Relaxed structures from a DFT study of interstitial Ge at the 30° Shockley partial in Ge (Fd-3m)

They can include metastable forms and reference structures, such as a clean host or a free molecule. Learned potentials proposed many of the starting structures, and made any amorphous part.

The defect in the dipole's cell (Ge577), relaxed in r2SCAN:
577
Lattice="21.4749 -19.7064 0.976 20.3655 19.7064 -0.8394 0 0 16.0607" pbc="T T T"
Ge 12.514 9.422 -0.329
Ge 28.77 10.256 -0.284
Ge 17.224 6.145 -0.158
Ge 26.492 6.966 -0.194
Ge 26.471 9.415 -0.201
Ge 14.853 10.237 -0.208
Ge 14.878 12.708 -0.18
Ge 17.278 3.687 -0.09
Ge 24.242 3.688 -0.08
Ge 24.187 6.142 -0.137
Ge 19.545 6.96 -0.131
Ge 19.525 9.418 -0.145
Ge 21.845 10.236 -0.144
Ge 21.853 12.694 -0.112
Ge 17.219 13.517 -0.118
Ge 24.168 13.515 -0.143
Ge 24.206 15.972 -0.075
Ge 21.94 2.862 -0.05
Ge 17.28 15.979 -0.039
Ge 19.62 16.809 -0.018
Ge 19.746 -0.415 0.093
Ge 15.198 0.405 0.077
Ge 22.045 0.407 0.073
Ge 19.887 -2.869 0.196
Ge 12.934 -0.429 0.156
Ge 12.969 -2.9 0.287
Ge 26.889 -2.853 0.279
Ge 29.332 -6.942 0.434
Ge 10.747 -6.301 0.458
Ge 31.67 -6.084 0.541
Ge 10.74 -3.895 0.459
Ge 31.694 -3.582 0.466
Ge 8.409 -7.02 0.583
Ge 6.142 -2.893 0.702
Ge 32.112 0.643 0.7
Ge 34.079 -2.857 0.857
Ge 6.205 -0.408 0.879
Ge 3.949 0.43 0.978
Ge 41.29 -0.425 1.122
Ge 39.003 0.417 1.184
Ge 4.233 2.888 1.205
Ge 34.349 -0.418 1.275
Ge 6.602 3.688 1.284
Ge 6.647 6.155 1.372
Ge 34.551 3.751 1.452
Ge 34.578 6.194 1.519
Ge 32.255 2.937 1.607
Ge 8.996 6.94 1.585
Ge 11.346 10.269 1.649
Ge 29.955 7.019 1.667
Ge 29.941 9.455 1.698
Ge 9.6 -0.653 1.796
Ge 11.434 2.811 1.757
Ge 13.754 3.67 1.836
Ge 13.712 6.136 1.752
Ge 27.666 6.157 1.801
Ge 16.04 6.959 1.833
Ge 16.029 9.423 1.813
Ge 25.313 10.229 1.817
Ge 25.313 12.679 1.844
Ge 18.457 2.862 1.942
Ge 25.416 2.87 1.929
Ge 20.769 3.682 1.946
Ge 27.71 3.7 1.852
Ge 20.712 6.138 1.885
Ge 23.024 6.957 1.872
Ge 23.001 9.411 1.859
Ge 18.358 10.238 1.859
Ge 18.374 12.699 1.892
Ge 20.701 13.519 1.905
Ge 30.053 -0.402 1.969
Ge 25.546 0.416 2.045
Ge 20.754 15.977 1.98
Ge 23.076 16.807 1.958
Ge 16.286 -0.42 2.137
Ge 23.249 -0.417 2.075
Ge 11.748 0.384 2.136
Ge 18.584 0.408 2.096
Ge 18.761 -16.815 2.191
Ge 21.085 -15.986 2.173
Ge 21.136 -13.527 2.247
Ge 21.066 -3.691 2.213
Ge 16.42 -2.876 2.227
Ge 23.378 -2.872 2.219
Ge 16.519 -12.692 2.294
Ge 23.463 -12.708 2.265
Ge 16.521 -10.24 2.326
Ge 23.478 -10.247 2.298
Ge 18.833 -9.421 2.291
Ge 25.808 -9.434 2.349
Ge 18.81 -6.966 2.28
Ge 25.797 -6.969 2.33
Ge 14.172 -6.165 2.345
Ge 21.124 -6.147 2.271
Ge 14.128 -3.711 2.292
Ge 28.077 -3.681 2.337
Ge 28.128 -6.15 2.417
Ge 9.582 -3.01 2.433
Ge 30.434 -2.857 2.423
Ge 30.492 -10.28 2.517
Ge 11.895 -9.46 2.452
Ge 11.881 -7.021 2.478
Ge 32.839 -6.951 2.591
Ge 7.254 -6.215 2.61
Ge 7.277 -3.777 2.655
Ge 35.188 -6.162 2.796
Ge 7.579 0.376 2.803
Ge 35.233 -3.693 2.881
Ge 37.6 -2.894 2.954
Ge 2.835 -0.426 2.979
Ge 0.553 0.417 3.041
Ge 32.375 -0.63 3.054
Ge 37.844 -0.431 3.175
Ge 35.571 0.418 3.318
Ge 7.801 2.824 3.273
Ge 35.672 2.9 3.433
Ge 31.127 3.786 3.643
Ge 10.175 6.081 3.629
Ge 31.113 6.217 3.648
Ge 33.433 6.994 3.553
Ge 10.172 3.584 3.689
Ge 12.511 6.937 3.731
Ge 12.515 9.421 3.687
Ge 28.785 10.243 3.73
Ge 26.503 6.968 3.818
Ge 26.477 9.419 3.812
Ge 14.852 10.24 3.808
Ge 14.872 12.711 3.84
Ge 14.949 2.854 3.888
Ge 28.872 2.884 3.86
Ge 17.271 3.679 3.927
Ge 24.252 3.686 3.934
Ge 17.217 6.139 3.858
Ge 24.197 6.142 3.876
Ge 19.54 6.957 3.884
Ge 19.524 9.416 3.868
Ge 21.844 10.236 3.869
Ge 21.859 12.695 3.899
Ge 17.212 13.521 3.902
Ge 24.178 13.516 3.869
Ge 24.226 15.975 3.934
Ge 28.966 0.424 4.039
Ge 21.949 2.862 3.963
Ge 17.268 15.983 3.986
Ge 19.605 16.81 4.002
Ge 19.789 -0.416 4.094
Ge 26.679 -0.412 4.087
Ge 15.073 0.401 4.125
Ge 22.086 0.407 4.074
Ge 22.219 -16.817 4.171
Ge 17.621 -15.982 4.221
Ge 24.558 -15.988 4.196
Ge 17.591 -3.698 4.234
Ge 19.893 -2.871 4.208
Ge 12.767 -0.455 4.234
Ge 17.663 -13.524 4.287
Ge 24.617 -13.527 4.276
Ge 19.98 -12.703 4.263
Ge 26.956 -12.719 4.345
Ge 19.99 -10.244 4.296
Ge 15.363 -9.429 4.345
Ge 22.31 -9.427 4.302
Ge 15.342 -6.977 4.34
Ge 22.29 -6.968 4.289
Ge 17.648 -6.152 4.288
Ge 24.613 -6.154 4.32
Ge 24.555 -3.695 4.253
Ge 12.971 -2.903 4.309
Ge 26.87 -2.865 4.301
Ge 13.065 -10.277 4.423
Ge 26.981 -10.251 4.372
Ge 29.32 -9.444 4.497
Ge 29.326 -6.964 4.454
Ge 10.699 -6.173 4.482
Ge 10.683 -3.71 4.49
Ge 31.678 -3.645 4.522
Ge 8.405 -7.017 4.599
Ge 31.667 -6.132 4.576
Ge 6.185 -2.923 4.707
Ge 6.402 -0.457 4.824
Ge 34.061 -2.851 4.891
Ge 4.101 0.409 4.941
Ge 41.221 -0.424 5.166
Ge 38.931 0.417 5.239
Ge 32.272 0.612 5.206
Ge 4.255 2.877 5.207
Ge 6.616 3.679 5.279
Ge 34.462 -0.424 5.37
Ge 6.656 6.148 5.376
Ge 34.585 3.77 5.482
Ge 34.588 6.208 5.546
Ge 32.283 3.002 5.617
Ge 9.002 6.936 5.596
Ge 29.966 6.983 5.697
Ge 29.948 9.429 5.716
Ge 11.349 10.255 5.672
Ge 11.404 2.793 5.786
Ge 13.701 6.123 5.772
Ge 27.664 6.153 5.818
Ge 16.033 6.95 5.848
Ge 16.027 9.415 5.825
Ge 25.311 10.225 5.83
Ge 25.414 2.865 5.949
Ge 13.737 3.652 5.856
Ge 27.707 3.699 5.867
Ge 20.714 6.138 5.896
Ge 23.026 6.956 5.882
Ge 23 9.41 5.871
Ge 18.357 10.232 5.872
Ge 18.379 12.694 5.901
Ge 25.308 12.674 5.863
Ge 20.706 13.518 5.915
Ge 18.462 2.862 5.953
Ge 20.772 3.682 5.957
Ge 20.763 15.977 5.986
Ge 23.087 16.81 5.962
Ge 16.321 -0.423 6.102
Ge 23.228 -0.42 6.11
Ge 30.221 -0.403 6.054
Ge 18.61 0.408 6.077
Ge 25.522 0.409 6.084
Ge 18.746 -16.815 6.213
Ge 21.074 -15.985 6.193
Ge 21.061 -3.692 6.231
Ge 16.424 -2.879 6.233
Ge 23.371 -2.874 6.238
Ge 21.129 -13.526 6.265
Ge 16.528 -12.685 6.313
Ge 23.456 -12.704 6.283
Ge 16.523 -10.236 6.345
Ge 23.476 -10.244 6.314
Ge 18.835 -9.419 6.309
Ge 18.808 -6.965 6.3
Ge 25.796 -6.968 6.345
Ge 21.121 -6.148 6.29
Ge 14.133 -3.717 6.312
Ge 28.084 -3.681 6.346
Ge 11.575 0.357 6.258
Ge 11.896 -9.471 6.434
Ge 25.806 -9.432 6.366
Ge 11.885 -7.033 6.438
Ge 14.176 -6.171 6.352
Ge 28.127 -6.148 6.427
Ge 30.415 -2.841 6.44
Ge 30.493 -10.285 6.534
Ge 32.844 -6.971 6.619
Ge 7.246 -6.22 6.63
Ge 9.549 -2.998 6.581
Ge 7.255 -3.784 6.702
Ge 35.186 -6.168 6.824
Ge 35.227 -3.698 6.91
Ge 2.897 -0.422 6.932
Ge 7.397 0.415 6.924
Ge 37.589 -2.889 6.983
Ge 0.609 0.418 7.005
Ge 9.531 -0.647 7.256
Ge 37.781 -0.422 7.258
Ge 7.766 2.847 7.306
Ge 35.501 0.455 7.421
Ge 35.667 2.922 7.48
Ge 10.167 6.083 7.65
Ge 33.427 7.012 7.575
Ge 10.155 3.59 7.712
Ge 31.145 3.718 7.694
Ge 31.128 6.175 7.689
Ge 12.517 9.414 7.707
Ge 28.775 10.242 7.73
Ge 12.507 6.932 7.751
Ge 26.495 6.962 7.831
Ge 26.472 9.411 7.825
Ge 14.856 10.229 7.824
Ge 14.964 2.852 7.899
Ge 28.862 2.891 7.878
Ge 17.278 3.685 7.938
Ge 24.243 3.686 7.948
Ge 17.224 6.143 7.87
Ge 24.188 6.14 7.89
Ge 19.545 6.959 7.897
Ge 19.526 9.417 7.882
Ge 21.844 10.235 7.883
Ge 14.884 12.699 7.852
Ge 21.854 12.693 7.914
Ge 17.223 13.514 7.912
Ge 24.168 13.515 7.884
Ge 29.014 0.439 8.016
Ge 21.941 2.86 7.978
Ge 17.287 15.976 7.99
Ge 24.208 15.972 7.952
Ge 19.627 16.808 8.012
Ge 19.744 -0.417 8.118
Ge 26.724 -0.416 8.089
Ge 15.197 0.404 8.105
Ge 22.043 0.404 8.094
Ge 22.232 -16.816 8.177
Ge 17.621 -15.976 8.247
Ge 24.571 -15.989 8.199
Ge 19.885 -2.872 8.226
Ge 12.934 -0.431 8.185
Ge 17.663 -13.519 8.309
Ge 24.624 -13.528 8.283
Ge 19.981 -12.701 8.283
Ge 19.992 -10.243 8.312
Ge 22.312 -9.425 8.319
Ge 22.294 -6.966 8.304
Ge 24.615 -6.151 8.335
Ge 17.637 -6.149 8.306
Ge 17.583 -3.694 8.252
Ge 24.558 -3.692 8.267
Ge 12.969 -2.902 8.316
Ge 26.878 -2.868 8.312
Ge 26.965 -12.724 8.354
Ge 26.985 -10.252 8.385
Ge 13.048 -10.247 8.443
Ge 15.358 -9.429 8.363
Ge 15.332 -6.978 8.358
Ge 29.323 -9.436 8.511
Ge 29.326 -6.952 8.468
Ge 10.747 -6.304 8.484
Ge 10.74 -3.897 8.487
Ge 31.669 -3.608 8.522
Ge 8.411 -7.03 8.604
Ge 31.664 -6.102 8.577
Ge 6.142 -2.89 8.728
Ge 34.044 -2.835 8.913
Ge 6.207 -0.406 8.903
Ge 3.952 0.431 9.001
Ge 41.314 -0.427 9.15
Ge 39.036 0.417 9.215
Ge 4.234 2.889 9.233
Ge 6.604 3.688 9.314
Ge 34.261 -0.386 9.393
Ge 6.648 6.155 9.402
Ge 34.562 3.775 9.523
Ge 34.581 6.213 9.565
Ge 8.997 6.94 9.616
Ge 32.257 3.006 9.739
Ge 29.949 7.024 9.69
Ge 29.938 9.46 9.719
Ge 11.348 10.266 9.682
Ge 9.6 -0.653 9.823
Ge 11.435 2.809 9.787
Ge 13.714 6.132 9.785
Ge 27.661 6.161 9.83
Ge 16.033 9.415 9.842
Ge 25.312 10.231 9.841
Ge 13.755 3.668 9.867
Ge 27.703 3.708 9.888
Ge 20.711 6.138 9.913
Ge 16.043 6.953 9.863
Ge 23.023 6.957 9.897
Ge 23.001 9.412 9.886
Ge 18.361 10.234 9.888
Ge 18.38 12.695 9.92
Ge 25.313 12.68 9.871
Ge 20.706 13.516 9.934
Ge 18.457 2.862 9.971
Ge 25.411 2.87 9.959
Ge 20.768 3.682 9.973
Ge 20.763 15.974 10.008
Ge 23.084 16.807 9.986
Ge 23.231 -0.418 10.102
Ge 30.092 -0.39 10.073
Ge 18.584 0.408 10.123
Ge 25.522 0.413 10.066
Ge 18.77 -16.815 10.224
Ge 21.091 -15.983 10.203
Ge 21.062 -3.691 10.244
Ge 16.285 -0.42 10.166
Ge 11.748 0.382 10.165
Ge 21.139 -13.525 10.278
Ge 16.524 -12.685 10.333
Ge 23.465 -12.707 10.296
Ge 23.48 -10.245 10.329
Ge 18.835 -9.418 10.323
Ge 18.81 -6.965 10.311
Ge 21.122 -6.147 10.302
Ge 14.127 -3.71 10.322
Ge 16.419 -2.876 10.257
Ge 23.373 -2.872 10.251
Ge 16.523 -10.235 10.36
Ge 25.809 -9.432 10.379
Ge 25.796 -6.968 10.36
Ge 14.171 -6.164 10.375
Ge 28.125 -6.146 10.446
Ge 28.082 -3.68 10.363
Ge 30.403 -2.82 10.447
Ge 32.244 0.656 10.397
Ge 30.493 -10.28 10.55
Ge 11.893 -9.457 10.48
Ge 11.88 -7.019 10.507
Ge 9.582 -3.01 10.461
Ge 32.845 -6.954 10.619
Ge 7.253 -6.213 10.629
Ge 7.276 -3.775 10.679
Ge 35.194 -6.165 10.821
Ge 7.578 0.375 10.832
Ge 35.242 -3.696 10.902
Ge 37.613 -2.896 10.98
Ge 2.853 -0.428 11.006
Ge 0.578 0.418 11.066
Ge 37.897 -0.437 11.204
Ge 35.637 0.399 11.31
Ge 7.801 2.823 11.304
Ge 35.696 2.887 11.474
Ge 33.425 7.019 11.59
Ge 10.172 3.583 11.72
Ge 31.099 3.893 11.711
Ge 10.176 6.08 11.66
Ge 31.086 6.301 11.705
Ge 12.516 9.421 11.719
Ge 28.777 10.263 11.747
Ge 12.511 6.936 11.763
Ge 26.495 6.979 11.842
Ge 26.473 9.428 11.839
Ge 14.856 10.233 11.835
Ge 14.95 2.853 11.919
Ge 28.869 2.896 11.888
Ge 17.219 6.138 11.889
Ge 24.192 6.145 11.904
Ge 19.541 6.956 11.914
Ge 19.526 9.415 11.899
Ge 21.846 10.235 11.9
Ge 14.881 12.702 11.861
Ge 21.861 12.694 11.93
Ge 17.219 13.514 11.929
Ge 24.18 13.515 11.899
Ge 28.893 0.424 12.035
Ge 21.944 2.865 11.993
Ge 17.272 3.678 11.958
Ge 24.246 3.69 11.961
Ge 17.281 15.975 12.007
Ge 24.228 15.974 11.966
Ge 19.617 16.807 12.028
Ge 19.782 -0.414 12.125
Ge 26.629 -0.411 12.115
Ge 22.075 0.41 12.102
Ge 22.229 -16.815 12.2
Ge 24.566 -15.984 12.226
Ge 19.892 -2.869 12.24
Ge 15.075 0.401 12.155
Ge 17.634 -15.979 12.254
Ge 17.67 -13.521 12.32
Ge 24.622 -13.523 12.307
Ge 19.986 -12.7 12.295
Ge 19.992 -10.242 12.327
Ge 22.312 -9.425 12.333
Ge 22.291 -6.967 12.319
Ge 17.649 -6.148 12.319
Ge 17.591 -3.695 12.265
Ge 24.556 -3.694 12.282
Ge 12.971 -2.901 12.339
Ge 26.869 -2.859 12.326
Ge 12.767 -0.454 12.264
Ge 26.961 -12.713 12.375
Ge 26.986 -10.242 12.402
Ge 15.365 -9.419 12.377
Ge 15.343 -6.97 12.371
Ge 24.613 -6.153 12.351
Ge 13.065 -10.257 12.456
Ge 29.326 -9.43 12.527
Ge 29.334 -6.945 12.481
Ge 10.698 -6.168 12.511
Ge 10.682 -3.706 12.52
Ge 31.688 -3.597 12.521
Ge 8.4 -7.004 12.622
Ge 31.673 -6.093 12.583
Ge 6.188 -2.926 12.737
Ge 34.081 -2.853 12.908
Ge 6.404 -0.459 12.856
Ge 4.104 0.408 12.976
Ge 32.308 0.66 12.97
Ge 41.26 -0.428 13.189
Ge 4.257 2.878 13.239
Ge 34.446 -0.418 13.29
Ge 38.985 0.417 13.25
Ge 6.617 3.68 13.31
Ge 6.658 6.151 13.407
Ge 34.58 3.784 13.497
Ge 32.276 3.021 13.637
Ge 34.588 6.221 13.571
Ge 9.003 6.94 13.626
Ge 29.931 7.064 13.727
Ge 29.93 9.489 13.746
Ge 11.347 10.271 13.696
Ge 11.404 2.792 13.817
Ge 13.702 6.123 13.803
Ge 27.652 6.175 13.844
Ge 13.738 3.652 13.887
Ge 27.696 3.722 13.883
Ge 20.714 6.139 13.929
Ge 16.034 6.95 13.88
Ge 23.026 6.957 13.914
Ge 16.027 9.416 13.857
Ge 23 9.411 13.903
Ge 18.359 10.232 13.903
Ge 25.311 10.227 13.863
Ge 18.38 12.694 13.934
Ge 25.307 12.676 13.896
Ge 20.707 13.517 13.947
Ge 30.263 -0.36 13.952
Ge 18.462 2.864 13.985
Ge 25.407 2.876 13.978
Ge 20.771 3.683 13.989
Ge 20.763 15.976 14.019
Ge 23.088 16.809 13.995
Ge 16.322 -0.42 14.135
Ge 23.21 -0.416 14.141
Ge 18.611 0.41 14.111
Ge 25.495 0.42 14.11
Ge 18.765 -16.815 14.239
Ge 21.087 -15.981 14.222
Ge 21.137 -13.522 14.295
Ge 16.53 -12.68 14.341
Ge 23.462 -12.699 14.314
Ge 23.482 -10.237 14.345
Ge 18.837 -9.416 14.339
Ge 18.81 -6.962 14.33
Ge 21.122 -6.146 14.32
Ge 14.134 -3.711 14.343
Ge 21.062 -3.69 14.261
Ge 16.425 -2.875 14.265
Ge 23.372 -2.871 14.268
Ge 11.575 0.357 14.289
Ge 16.526 -10.23 14.374
Ge 25.813 -9.422 14.396
Ge 25.806 -6.956 14.374
Ge 14.178 -6.164 14.383
Ge 28.101 -3.653 14.37
Ge 30.436 -2.794 14.443
Ge 11.894 -9.455 14.467
Ge 11.885 -7.02 14.469
Ge 28.138 -6.127 14.456
Ge 30.495 -10.28 14.563
Ge 32.841 -6.948 14.634
Ge 9.549 -2.998 14.613
Ge 7.246 -6.22 14.662
Ge 7.254 -3.784 14.735
Ge 35.193 -6.172 14.835
Ge 35.247 -3.707 14.915
Ge 37.605 -2.893 14.997
Ge 2.899 -0.422 14.969
Ge 0.612 0.417 15.045
Ge 7.395 0.413 14.958
Ge 37.816 -0.427 15.239
Ge 9.531 -0.647 15.291
Ge 35.546 0.453 15.327
Ge 7.765 2.847 15.338
Ge 35.679 2.92 15.475
Ge 33.429 7.03 15.598
Ge 10.154 3.591 15.742
Ge 31.149 3.829 15.701
Ge 10.167 6.085 15.679
Ge 31.111 6.256 15.684
Ge 12.506 6.938 15.779
Ge 29.01 0.489 15.915
Ge 14.964 2.853 15.931
Ge 28.881 2.947 15.883
Ge 26.72 -0.399 16.102
Ge 22.235 -16.816 16.21
Ge 24.573 -15.988 16.231
Ge 17.63 -15.975 16.266
Ge 17.667 -13.518 16.334
Ge 24.626 -13.526 16.315
Ge 19.984 -12.698 16.311
Ge 19.995 -10.24 16.342
Ge 22.315 -9.421 16.349
Ge 22.298 -6.962 16.334
Ge 17.64 -6.145 16.336
Ge 17.585 -3.69 16.282
Ge 24.568 -3.684 16.294
Ge 26.967 -12.72 16.385
Ge 26.988 -10.247 16.415
Ge 15.363 -9.42 16.392
Ge 15.335 -6.971 16.388
Ge 24.622 -6.145 16.364
Ge 13.054 -10.233 16.471
Ge 29.326 -9.429 16.54
